Relaxed crystal structures

Zr2Co3Sb2 (P-4m2), relaxed in r2SCAN:
{"group": "P-4m2", "cell": {"a": 4.356, "c": 6.217}, "sites": [["Co", "1a", 0, 0, 0], ["Co", "1b", 0.5, 0.5, 0], ["Co", "1c", 0.5, 0.5, 0.5], ["Zr", "2g", 0, 0.5, 0.2661], ["Sb", "2g", 0, 0.5, 0.7506]]}

Zr2Co3Bi2 (P-4m2), relaxed in r2SCAN:
{"group": "P-4m2", "cell": {"a": 4.455, "c": 6.329}, "sites": [["Co", "1a", 0, 0, 0], ["Co", "1b", 0.5, 0.5, 0], ["Co", "1c", 0.5, 0.5, 0.5], ["Zr", "2g", 0, 0.5, 0.2537], ["Bi", "2g", 0, 0.5, 0.7398]]}

ZrVCo4Ga2 (P4/mmm), relaxed in r2SCAN:
{"group": "P4/mmm", "cell": {"a": 4.18, "c": 5.885}, "sites": [["Zr", "1a", 0, 0, 0], ["Ga", "1c", 0.5, 0.5, 0], ["V", "1d", 0.5, 0.5, 0.5], ["Ga", "1b", 0, 0, 0.5], ["Co", "4i", 0, 0.5, 0.2723]]}

ZrMoCo4Ga2 (P4/mmm), relaxed in r2SCAN:
{"group": "P4/mmm", "cell": {"a": 4.198, "c": 5.974}, "sites": [["Zr", "1a", 0, 0, 0], ["Ga", "1c", 0.5, 0.5, 0], ["Mo", "1d", 0.5, 0.5, 0.5], ["Ga", "1b", 0, 0, 0.5], ["Co", "4i", 0, 0.5, 0.2661]]}

ZrWCo4Ga2 (P4/mmm), relaxed in r2SCAN:
{"group": "P4/mmm", "cell": {"a": 4.199, "c": 5.974}, "sites": [["Zr", "1a", 0, 0, 0], ["Ga", "1c", 0.5, 0.5, 0], ["W", "1d", 0.5, 0.5, 0.5], ["Ga", "1b", 0, 0, 0.5], ["Co", "4i", 0, 0.5, 0.267]]}

ZrWCo4Ga2 (I41/amd), relaxed in r2SCAN:
{"group": "I4_1/amd", "origin": 1, "cell": {"a": 5.949, "c": 11.907}, "sites": [["Zr", "4a", 0, 0, 0], ["W", "4b", 0, 0, 0.5], ["Ga", "8e", 0, 0, 0.2455], ["Co", "16f", 0.2696, 0.25, 0.125]]}

ZrWCo4Ga2 (R-3m), relaxed in r2SCAN:
{"group": "R-3m", "cell": {"a": 4.196, "c": 20.69}, "sites": [["Zr", "3a", 0, 0, 0], ["W", "3b", 0, 0, 0.5], ["Ga", "6c", 0, 0, 0.2496], ["Co", "6c", 0, 0, 0.1289], ["Co", "6c", 0, 0, 0.38]]}
